Crystal record: Zr4VC3N2 (R-3m)

This crystal was built from Ti4NbC3N2 (R-3m; itself a constructed crystal) by replacing Ti by Zr, then replacing Nb by V.

Method
Structure relaxed by r2SCAN in the program VASP. Relaxed separately: PBEsol (VASP), the machine-learned potential PET-OMAD-S and SG4 (VASP).

Computing times, on virtual CPUs of a shared Intel Xeon server
Method | k-points | One run
r2SCAN (VASP) | 11×11×11 | not given
PBEsol (VASP) | 11×11×11 | not given
SG4 (VASP) | 11×11×11 | not given
PET-OMAD-S | n/a | under 1 s on 1 CPU
PBEsol+DMFT (w2dynamics) | 12×12×12 | 11 min on 8 CPUs
One run is the wall time to compute the 10-atom cell from scratch, at fixed geometry with those k-points, plus any analysis of its bands, orbitals and charges, which differs between methods. DMFT's k-points and times are for primitive cells, which can have fewer atoms, and one run covers its bands and all the iterations of its loop.

The formation energy's elemental references include diamond-cubic C. SG4 is a GGA for solids, built on the semiclassical atom's expansion to fourth order. The density of states is a broadened average over interpolated bands, and can be 20% or more from the value at the Fermi level itself.

Structure
{"space_group": "R-3m (No. 166, hexagonal axes)", "abc_angstrom": [3.234, 3.234, 39.236], "angles": [90, 90, 120], "sites": [["C", "3b", 0, 0, 0.5], ["C", "6c", 0, 0, 0.3043], ["N", "6c", 0, 0, 0.0974], ["Zr", "6c", 0, 0, 0.2007], ["Zr", "6c", 0, 0, 0.395], ["V", "3a", 0, 0, 0]]}

Properties
Method | Formation energy (eV/atom) | Volume per atom (Å³) | Bulk modulus (GPa) | Density of states at E_F (states/eV per atom)
r2SCAN | −1.346 | 11.85 | n/a | 0.25
PBEsol | −1.259 | 11.57 | n/a | 0.26
PET-OMAD-S | −1.277 | 11.51 | 243 | n/a
SG4 | −1.222 | 11.54 | n/a | 0.26

It has no band gap in r2SCAN, and the states at the Fermi level are mainly V d and Zr d. Dynamical mean-field theory (PBEsol+DMFT in w2dynamics; U = 5.8 eV and J = 0.64 eV on V d; a static U of 6 eV on N p) describes the paramagnet at 600 K. Such results depend on U and J, and some true Mott insulators stay metals. The paramagnet is a Fermi liquid. It has a mass enhancement of 1.1 and no large unscreened d moment.

Stability
At 0 K, PET-OMAD-S finds no imaginary vibration in a supercell of 40 atoms.